Relaxed structures: amorphous Zr50Si40Sc10 oxide

A learned potential made each cell by melting and quenching, and DFT then relaxed it at 0 K.

A cell of the glass, with its volume free (O66Sc4Si13Zr17), relaxed in r2SCAN+rVV10:
100
Lattice="10.7794 0 0 0 10.7794 0 0 0 10.7794" pbc="T T T"
O 7.954 0.078 0.031
O 1.444 9.344 0.006
Si 9.467 10.323 0.214
Zr 8.86 6.71 0.309
Si 1.182 3.007 0.377
O 4.439 6.386 0.439
O 10.516 3.734 0.498
O 6.979 7.408 0.453
O 0.143 6.646 0.745
O 2.198 4.189 0.967
Zr 6.035 10.452 0.951
O 1.404 1.595 1.117
O 4.489 3.032 1.32
O 8.246 4.914 1.373
Zr 0.3 8.541 1.622
O 4.275 9.448 1.61
O 10.243 10.484 1.647
Si 9.452 3.899 1.699
O 2.418 7.604 1.708
Zr 6.446 3.404 1.91
O 6.39 1.332 1.995
O 8.838 2.463 2.003
Sc 1.315 5.809 2.14
O 8.998 7.691 2.231
Si 3.182 8.813 2.624
O 7.593 9.917 2.59
O 1.824 9.737 2.777
Sc 3.424 3.414 2.939
O 10.297 4.662 2.933
Zr 1.07 0.845 3.087
O 5.319 4.312 3.309
Si 8.101 8.525 3.29
Zr 8.064 1.101 3.415
O 0.514 7.313 3.401
O 1.138 2.881 3.475
O 2.724 5.406 3.486
O 3.198 1.5 3.589
O 7.265 2.965 3.93
O 6.84 7.792 3.947
O 3.786 8.368 4.028
O 9.989 0.633 4.088
Si 0.1 3.836 4.25
O 9.295 8.83 4.446
Si 10.483 7.684 4.763
O 7.079 0.404 4.99
O 9.739 3.105 5.063
Si 2.524 5.103 5.08
O 1.452 0.54 5.183
O 3.522 3.799 5.18
O 0.956 4.756 5.222
Zr 6.041 3.973 5.299
Zr 5.303 7.9 5.254
O 9.847 6.443 5.52
Zr 3.132 1.601 5.608
O 5.256 2.124 5.626
O 5.397 5.972 5.694
O 0.666 8.627 5.695
Si 5.916 0.688 6.042
Zr 10.482 10.538 5.986
O 2.717 6.215 6.226
O 4.428 10.714 6.22
O 6.457 9.143 6.428
Si 9.311 3.111 6.648
O 7.804 3.779 6.633
O 9.429 1.519 7.048
O 2.039 2.699 6.951
O 4.326 7.993 7.158
O 8.939 9.834 7.208
Sc 1.986 8.132 7.348
O 5.524 4.198 7.449
O 8.073 7.254 7.368
Si 7.708 8.786 7.416
O 10.182 4.131 7.522
Zr 9.78 6.127 7.536
O 6.409 0.772 7.582
Zr 4.293 5.861 7.6
O 0.933 10.32 7.628
O 0.413 7.272 8.122
Zr 5.03 9.929 8.34
Si 2.571 2.728 8.455
Zr 8.205 0.67 8.678
O 3.21 1.239 8.688
Zr 7.085 4.273 8.797
O 2.983 9.438 8.837
O 7.1 9.394 8.81
O 3.395 4.061 8.879
O 5.827 6.178 9.021
O 2.874 6.745 8.955
O 7.929 2.524 9.162
Zr 1.524 0.116 9.383
O 8.623 5.637 9.361
O 1.339 2.595 9.573
O 10.175 0.342 9.753
O 5.335 0.243 10.049
O 5.003 8.474 9.968
Si 5.688 7.053 10.385
Zr 3.033 8.018 10.417
O 6.181 4.11 10.632
Sc 4.17 4.407 10.725
O 9.57 8.712 10.745

A cell of the glass, with its volume free (O65Sc2Si14Zr17), relaxed in r2SCAN+rVV10:
98
Lattice="10.7396 0 0 0 10.7396 0 0 0 10.7396" pbc="T T T"
O 0.414 3.179 0.14
O 3.768 4.759 0.271
O 2.354 7.207 0.525
Si 6.623 6.428 0.845
O 5.628 7.741 0.889
O 2.922 2.264 1.021
O 8.254 4.17 0.989
O 10.048 10.546 1.048
Si 8.609 0.508 1.317
Si 9.496 6.438 1.534
Si 1.277 8.125 1.46
Zr 4.82 3.297 1.616
O 5.721 5.365 1.666
Zr 3.77 6.356 1.782
O 7.928 6.858 1.756
O 10.448 7.724 1.794
O 7.515 10.26 1.917
O 4.519 10.511 1.944
O 8.996 1.856 2.113
Zr 5.838 9.17 2.334
O 1.85 9.418 2.342
Zr 2.777 0.701 2.429
O 6.484 2.99 2.58
O 9.916 5.283 2.615
O 3.573 4.633 2.828
O 1.818 6.939 2.775
O 1.027 1.667 2.903
Zr 8.329 3.557 2.904
O 4.213 7.927 2.983
O 3.931 2.157 3.33
O 6.731 8.063 4.138
Zr 2.518 8.377 4.133
O 7.411 5.196 4.245
Sc 0.426 6.003 4.157
Si 0.404 1.984 4.342
O 2.984 10.478 4.44
O 9.901 3.072 4.532
Zr 3.385 3.724 4.633
Si 7.68 6.825 4.687
O 9.252 6.998 4.774
O 5.664 10.563 4.929
O 7.078 2.66 5.007
O 2.326 5.548 4.957
O 0.796 7.827 4.984
O 10.736 0.602 5.076
O 1.686 2.619 5.207
Si 4.157 0.262 5.411
Si 6.646 4.187 5.357
O 5.109 4.598 5.411
O 3.939 7.803 5.501
O 4.077 1.765 5.999
O 7.007 6.836 6.183
Zr 5.745 8.454 6.15
O 10.513 5.255 6.27
Zr 6.839 1.093 6.352
Zr 10.413 7.356 6.725
Zr 9.572 3.618 6.839
O 7.443 4.344 6.772
Zr 3.253 6.198 6.757
O 4.19 10.049 6.803
O 3.039 4.102 6.852
O 9.66 9.208 6.87
Zr 10.509 0.218 6.986
O 8.712 1.282 6.981
O 1.756 7.399 7.203
O 6.964 9.854 7.195
Zr 2.366 2.365 7.301
O 1.874 0.171 7.447
O 0.356 2.371 7.472
O 5.099 7.098 7.64
O 6.251 1.702 8.107
Zr 6.584 5.759 8.113
O 8.611 6.517 8.079
Si 3.248 10.323 8.135
O 5.036 4.484 8.629
O 9.026 3.759 8.733
O 3.863 0.966 8.801
O 2.808 5.819 8.835
O 10.672 7.543 8.819
Zr 7.888 10.198 9.031
O 3.184 9.082 9.066
O 10.097 10.615 9.126
O 2.57 3.192 9.332
Sc 1.9 7.624 9.298
Si 5.401 1.235 9.445
Si 3.636 4.566 9.432
Si 9.225 7.136 9.444
O 8.374 8.486 9.842
O 6.068 10.528 9.797
O 6.942 6.08 10.055
O 1.423 0.827 10.382
O 8.254 1.112 10.522
Zr 9.186 3.035 10.513
Si 0.237 10.434 10.481
O 5.368 2.318 10.611
Si 1.794 2.415 10.631
O 9.647 6.146 10.671
O 0.953 9.007 10.709

A cell of the glass, with its volume free (O68Sc4Si14Zr17), relaxed in r2SCAN+rVV10:
103
Lattice="11.0494 0 0 0 11.0494 0 0 0 11.0494" pbc="T T T"
O 10.411 3.769 0.249
O 3.111 7.361 0.545
O 0.283 6.328 0.646
O 8.613 10.993 0.589
O 0.931 1.099 0.907
O 3.362 10.521 0.865
O 6.29 7.324 1.012
Sc 10.722 10.726 0.964
O 0.122 8.813 1.065
Si 0.099 4.84 1.214
O 4.517 4.751 1.167
O 7.907 3.82 1.394
O 1.561 4.086 1.363
O 6.003 0.123 1.706
Zr 1.682 7.658 1.818
Si 7.563 10.905 1.863
Si 6.907 7.84 2.367
O 7.768 9.294 2.356
Zr 4.106 0.353 2.472
O 3.871 2.292 2.544
O 10.42 4.858 2.69
Zr 3.485 4.213 2.802
O 8.267 0.861 2.895
Sc 8.351 4.769 2.911
O 8.17 6.924 2.89
O 2.274 9.333 2.851
O 2.298 6.022 3.064
O 10.827 10.334 3.111
O 0.11 7.326 3.335
O 5.742 7.993 3.495
Zr 9.609 8.538 3.566
Si 1.291 10.268 3.715
O 1.977 0.674 3.902
O 5.056 4.741 3.996
O 1.867 3.697 4.207
Zr 0.72 5.467 4.221
O 8.763 3.249 4.276
O 4.607 10.737 4.279
Zr 8.747 1.143 4.776
O 8.863 10.145 4.868
Si 5.206 8.043 5.011
O 3.576 8.174 5.07
O 1.214 9.531 5.186
O 7.434 5.037 5.255
O 9.489 7.834 5.342
O 10.676 1.629 5.417
Zr 1.592 2.029 5.387
Si 5.796 5.121 5.368
Si 8.78 4.152 5.64
O 10.006 5.236 5.553
O 1.219 6.861 5.668
Si 2.084 8.246 5.659
O 7.06 1.024 5.79
O 5.465 6.641 5.801
Zr 5.232 0.262 6.018
O 3.783 1.972 6.008
O 6.044 9.087 5.956
O 5.384 4.117 6.539
O 0.885 3.719 6.604
Zr 8.691 9.31 6.683
O 8.923 3.228 6.939
Si 4.396 3.011 7.127
Zr 10.312 6.799 7.061
O 2.169 8.532 7.259
O 1.154 0.97 7.374
O 8.349 7.287 7.373
O 10.573 8.803 7.468
O 9.509 0.128 7.593
O 4.455 10.372 7.551
Zr 10.451 2.073 7.737
O 3.19 3.746 7.864
Si 1.674 4.25 7.921
O 5.328 2.064 8.052
O 1.658 5.889 8.075
Zr 5.502 8.765 8.142
O 7.306 9.842 8.198
Zr 0.978 10.179 8.326
Si 2.333 7.357 8.457
O 3.902 7.312 8.578
O 0.811 3.419 9.01
O 10.188 6.419 8.986
Sc 8.138 6.706 9.292
O 6.299 7.297 9.265
O 1.403 8.147 9.485
O 2.503 10.643 9.457
Zr 8.692 10.685 9.524
O 7.381 1.348 9.635
Si 5.812 1.711 9.572
O 9.859 1.797 9.639
O 8.081 4.703 9.619
O 4.548 5.166 9.765
O 10.753 10.28 9.914
O 4.849 0.62 10.142
O 8.795 8.575 10.073
O 4.746 9.148 10.083
Sc 10.669 7.92 10.366
Si 3.816 10.456 10.384
O 5.825 3.023 10.55
O 3.209 2.956 10.628
Zr 8.403 3.172 10.623
Zr 4.811 6.948 10.676
Si 4.474 3.954 10.798
Zr 1.253 2.674 10.925

A cell of the glass, with its volume free (O66Sc4Si13Zr17), relaxed in r2SCAN+rVV10:
100
Lattice="10.7827 0 0 0 10.7827 0 0 0 10.7827" pbc="T T T"
Si 9.957 4.048 0.238
O 2.283 8.464 0.232
O 2.338 5.919 0.35
O 5.942 8.347 0.353
O 4.863 5.587 0.484
O 4.091 2.553 0.624
O 4.572 10.651 0.553
O 10.564 9.144 0.679
Si 1.309 9.701 0.713
Zr 8.537 1.616 0.864
O 8.439 3.804 0.87
O 8.641 7.364 1.032
Zr 4.179 7.408 1.088
O 6.516 1.462 1.157
Zr 6.906 5.488 1.404
O 8.23 10.185 1.4
O 0.127 4.538 1.487
Si 9.202 8.866 1.513
Si 1.512 5.402 1.72
Zr 6.092 10.182 1.817
O 1.652 10.095 2.228
O 9.801 1.551 2.441
O 6.192 3.973 2.44
Sc 4.757 2.409 2.49
O 0.976 6.711 2.495
O 5.605 6.734 2.468
O 2.559 4.508 2.557
O 4.25 8.809 2.725
O 9.627 8.521 3.045
O 5.028 0.498 3.131
O 8.124 5.574 3.108
O 2.84 1.837 3.429
Zr 9.973 6.341 3.433
O 6.961 9.092 3.37
Zr 3.076 10.617 3.414
Si 9.587 1.729 4.012
Sc 1.844 3.443 4.17
Zr 5.618 7.875 4.161
O 8.58 2.971 4.331
O 0.036 4.7 4.339
O 5.238 2.939 4.408
Zr 6.959 4.243 4.404
O 9.12 0.367 4.744
Sc 8.757 9.169 4.73
O 0.132 2.149 4.958
O 6.155 6.052 5.012
O 2.389 9.827 5.134
O 9.563 7.203 5.193
O 5.973 0.477 5.593
Si 5.387 1.978 5.699
O 4.382 8.239 5.77
O 7.046 8.505 5.799
O 2.445 4.146 5.917
O 8.293 4.945 6.036
Zr 9.979 3.916 6.06
O 10.402 9.41 6.168
O 6.553 2.998 6.319
Si 3.097 9.015 6.334
O 3.935 1.877 6.391
Sc 10.387 0.558 6.569
Zr 7.159 6.623 6.749
O 0.502 5.641 6.791
Zr 10.676 7.613 6.919
O 8.977 2.157 6.956
Zr 6.288 10.038 7.161
O 1.583 0.905 7.331
Si 1.689 4.581 7.268
O 2.102 8.087 7.261
O 3.799 10.19 7.296
Si 3.178 0.934 7.454
O 8.225 10.34 7.465
Si 7.494 2.425 7.572
O 0.639 3.371 7.692
O 5.984 5.445 7.819
O 8.894 6.974 7.762
O 6.375 1.351 8.103
O 6.399 8.044 8.235
O 2.585 5.272 8.479
O 10.317 0.308 8.638
O 7.781 3.623 8.627
O 3.448 1.512 8.948
O 0.258 7.596 9.028
Si 8.861 10.465 8.981
Si 6.574 4.632 9.062
O 5.599 10.101 9.16
Zr 2.171 7.199 9.299
Zr 1.057 1.741 9.372
Si 5.568 8.519 9.538
O 5.435 3.596 9.586
O 4.153 7.702 9.558
O 8.713 9.019 9.647
Zr 9.122 7.031 9.783
O 8.105 0.797 9.877
O 10.06 5.245 9.967
Zr 5.221 1.268 10.11
O 7.281 5.734 10.078
O 1.797 3.338 10.253
Zr 3.565 4.167 10.386
O 10.171 2.497 10.51
O 1.452 0.209 10.55

A cell of the glass, with its volume free (O68Sc4Si14Zr17), relaxed in r2SCAN+rVV10:
103
Lattice="10.9278 0 0 0 10.9278 0 0 0 10.9278" pbc="T T T"
O 6.487 0.737 0.136
Sc 2.646 1.621 0.179
O 7.058 3.138 0.189
Zr 1.282 9.775 0.229
O 10.848 4.677 0.624
Zr 6.279 7.427 0.702
O 7.987 8.888 0.926
O 0.759 0.888 1.01
O 4.294 4.624 0.959
Sc 4.915 10.625 1.029
O 9.14 1.801 1.21
O 10.537 9.145 1.16
O 4.01 1.691 1.572
Si 7.704 2.574 1.568
O 9.355 6.765 1.663
O 2.302 8.892 1.673
Si 9.279 8.357 1.79
Si 10.504 1.402 2.039
O 2.651 6.314 1.985
O 5.515 8.901 2.01
Zr 9.763 4.933 2.218
O 6.648 6.251 2.204
Si 3.552 4.99 2.358
O 8.089 3.866 2.525
O 6.908 1.599 2.615
O 2.405 3.905 2.734
Si 2.396 7.717 2.74
O 0.015 2.849 2.765
O 4.072 10.708 3.029
Si 3.659 1.34 3.129
O 10.216 0.381 3.216
O 0.848 7.688 3.369
O 9.116 8.706 3.392
O 2.082 1.495 3.478
Si 1.436 2.987 3.613
O 4.53 5.193 3.61
O 10.826 5.241 3.834
O 3.556 7.822 3.89
Zr 5.075 9.193 3.944
Zr 6.482 5.588 4.114
Sc 10.877 9.729 4.095
O 4.527 2.176 4.178
Zr 6.456 1.795 4.53
Si 0.598 6.518 4.494
O 6.489 7.805 4.463
O 1.824 9.778 4.548
O 8.342 6.023 4.911
O 2.046 6.083 4.99
O 5.857 10.831 5.003
O 1.309 3.337 5.165
O 6.546 3.684 5.211
Zr 8.323 8.081 5.226
O 10.48 7.186 5.553
O 9.904 9.706 5.908
Zr 3.646 6.689 6.049
O 4.089 9.177 5.954
Si 2.443 9.578 6
O 8.015 1.349 6.087
O 5.482 5.912 6.066
O 9.296 3.804 6.447
O 7.431 9.565 6.407
Si 1.817 4.038 6.538
O 3.37 4.597 6.509
O 1.897 8.208 6.718
O 2.134 0.027 6.756
Zr 9.597 5.728 6.762
Sc 5.346 4.016 6.856
O 0.774 5.211 7.014
O 4.92 1.68 7.086
Si 8.55 2.558 7.065
Zr 5.649 10.473 7.058
O 7.964 7.034 7.168
Zr 8.877 10.565 7.331
O 9.814 1.611 7.737
O 1.923 2.887 7.662
Zr 3.06 1.273 7.979
O 7.335 3.057 8.026
O 5.81 8.404 8.041
O 3.453 6.781 8.204
Zr 1.184 7.063 8.326
O 4.076 10.33 8.336
O 10.215 6.753 8.411
O 6.993 0.37 8.54
Si 7.295 7.776 8.467
O 8.328 9.059 8.794
O 5.038 4.142 8.947
Si 10.67 1.474 9.202
O 1.248 0.83 9.342
Zr 4.102 8.596 9.36
Zr 6.103 2.269 9.562
O 10.743 3.045 9.63
O 1.546 5.467 9.612
O 1.812 8.514 9.639
O 9.635 0.281 9.733
O 4.133 1.76 9.729
O 7.16 6.917 9.818
Zr 3.712 5.139 10.057
Si 0.798 4.17 10.332
Zr 7.748 10.34 10.365
O 5.764 9.308 10.459
O 2.228 3.505 10.696
O 4.445 6.996 10.675
O 3.2 10.488 10.898

A cell of the glass, with its volume free (O65Sc2Si14Zr17), relaxed in r2SCAN+rVV10:
98
Lattice="10.7609 0 0 0 10.7609 0 0 0 10.7609" pbc="T T T"
O 2.559 0.609 0.128
O 7.177 1.449 0.076
O 7.913 6.507 0.116
Zr 0.697 1.176 0.199
O 7.848 3.912 0.614
Si 2.574 3.928 0.848
O 5.078 6.774 0.757
O 1.808 8.208 0.79
O 4.171 4.011 0.871
Zr 6.02 4.812 0.952
O 9.886 2.129 1.162
O 6.573 8.767 1.307
Zr 3.124 6.855 1.387
Si 9.021 9.758 1.536
O 1.647 2.765 1.559
Si 8.595 6.681 1.601
O 1.969 5.254 1.663
O 10.633 10.265 1.685
Zr 7.842 2.173 1.829
O 9.064 8.202 1.874
Zr 10.566 3.976 2.076
O 9.807 5.809 2.106
O 6.309 3.529 2.615
O 7.282 6.235 2.604
O 8.326 10.724 2.623
O 3.892 8.542 2.674
Zr 5.852 7.861 2.791
O 6.406 1.096 3.129
O 8.884 3.446 3.106
O 4.381 6.139 3.069
O 1.977 10.03 3.3
Si 0.425 10.429 3.287
O 3.646 3.605 3.672
O 0.37 1.17 3.78
O 0.572 4 3.993
Si 2.998 9.003 3.967
O 6.631 9.145 4.023
Si 7.092 10.688 4.117
Sc 1.875 2.469 4.176
Zr 7.636 4.608 4.192
Si 4.144 5.039 4.222
O 10.393 9.34 4.247
Zr 5.343 2.455 4.323
O 2.122 7.715 4.429
O 3.593 1.265 4.482
O 5.601 4.739 4.873
O 7.293 2.828 5.119
O 8.412 10.674 5.237
O 3.029 5.465 5.293
O 3.822 9.382 5.307
O 6.15 0.558 5.434
O 8.938 5.039 5.508
Si 2.021 6.674 5.648
Si 9.564 9.577 5.608
O 0.521 6.247 5.849
Zr 10.7 4.352 6.099
O 1.363 2.702 6.174
Zr 4.113 0.557 6.297
O 6.406 7.515 6.401
O 4.973 2.472 6.511
O 8.983 8.29 6.476
O 9.645 2.027 6.625
Zr 7.737 1.685 6.722
O 10.5 10.18 6.824
O 2.692 7.119 7.126
Sc 4.665 8.206 7.109
Si 7.739 7.426 7.269
Zr 0.631 1.315 7.483
O 2.596 0.701 7.667
O 4.868 10.071 7.663
O 1.358 5.022 8.03
O 4.014 5.022 8.046
O 8.086 6.023 7.951
O 7.338 3.11 8.116
O 9.986 4.131 8.132
Zr 5.26 3.483 8.327
Si 2.721 5.88 8.319
O 7.979 0.289 8.456
Zr 9.656 9.395 8.636
O 7.789 8.381 8.652
O 5.006 7.581 8.903
O 4.624 1.912 9.246
O 0.652 2.416 9.206
O 2.629 9.2 9.188
O 0.026 0.085 9.349
Si 0.578 4.111 9.26
Zr 3.843 0.07 9.439
Zr 8.357 4.595 9.373
O 0.172 8.067 9.359
O 6.181 4.76 9.706
O 2.504 6.674 9.752
Si 7.302 0.159 9.943
Si 1.701 8.145 9.926
O 5.907 10.073 9.99
O 2.096 4.086 10.09
Zr 6.365 7.949 10.18
O 10.329 4.568 10.487
O 8.564 9.97 10.697
